Relaxed structures from a DFT study of these cases:
- solid Yb(C5H5)3; molecular crystal, 4 formula units per primitive cell
- gaseous Yb(C5H5)3; 4 formula units per primitive cell

They can include metastable forms, forms that only their symmetry keeps from distorting, and reference structures, such as a clean host or a free molecule. Many lattices were held, and may come from another functional.

The crystal (Yb(C5H5)3), relaxed in rev-vdW-DF2 with the lattice free:
{"group": "P2_12_12_1", "cell": {"a": 7.854, "b": 8.161, "c": 17.818}, "sites": [["C", "4a", 0.0037, 0.2077, 0.5104], ["C", "4a", 0.0217, 0.807, 0.9246], ["C", "4a", 0.0713, 0.821, 0.1999], ["C", "4a", 0.0837, 0.5576, 0.9783], ["C", "4a", 0.0923, 0.1111, 0.0586], ["C", "4a", 0.0929, 0.1727, 0.1326], ["C", "4a", 0.1215, 0.7164, 0.873], ["C", "4a", 0.1457, 0.773, 0.58], ["C", "4a", 0.1572, 0.5605, 0.9058], ["C", "4a", 0.1654, 0.6756, 0.1838], ["C", "4a", 0.1669, 0.9149, 0.2519], ["C", "4a", 0.1796, 0.1709, 0.7673], ["C", "4a", 0.1832, 0.3205, 0.7267], ["C", "4a", 0.2442, 0.7596, 0.6469], ["C", "4a", 0.247, 0.853, 0.5251], ["H", "4a", 0.0111, 0.6646, 0.3272], ["H", "4a", 0.0149, 0.5504, 0.4683], ["H", "4a", 0.0153, 0.7314, 0.5724], ["H", "4a", 0.0288, 0.43, 0.5838], ["H", "4a", 0.0527, 0.3532, 0.323], ["H", "4a", 0.0795, 0.241, 0.4613], ["H", "4a", 0.0811, 0.1322, 0.8065], ["H", "4a", 0.0829, 0.4125, 0.7259], ["H", "4a", 0.0879, 0.4543, 0.017], ["H", "4a", 0.1272, 0.5771, 0.146], ["H", "4a", 0.1284, 0.031, 0.2766], ["H", "4a", 0.1642, 0.7586, 0.8182], ["H", "4a", 0.2044, 0.7014, 0.6991], ["H", "4a", 0.2092, 0.881, 0.4676], ["H", "4a", 0.2302, 0.4618, 0.8799], ["Yb", "4a", 0.1738, 0.073, 0.6235]]}

A free molecule (15 C, 15 H and 1 Yb atoms), relaxed in rev-vdW-DF2:
31
pbc="F F F"
H 2.787 1.67 0.032
H 1.421 1.806 -2.298
H 1.105 2.373 2.022
H -1.1 2.589 -1.737
H -1.285 2.955 0.924
H -0.492 -2.864 -1.455
H 0.88 -3.006 0.871
H 0.746 -1.064 -3.039
H 2.959 -1.294 0.715
H 2.883 -0.112 -1.704
H -1.613 1.13 2.586
H -2.984 1.261 0.259
H -0.749 -1.407 2.898
H -2.962 -1.195 -0.857
H -1.597 -2.841 0.781
C 1.74 1.942 -0.087
C 1.026 2.013 -1.306
C 0.851 2.306 0.964
C -0.307 2.42 -1.01
C -0.398 2.634 0.386
C 0.392 -2.288 -1.191
C 1.11 -2.362 0.026
C 1.042 -1.333 -2.025
C 2.204 -1.454 -0.054
C 2.177 -0.85 -1.333
C -1.776 0.313 1.887
C -2.493 0.382 0.669
C -1.314 -1.025 2.048
C -2.476 -0.913 0.077
C -1.779 -1.783 0.948
Yb 0 0 0.001
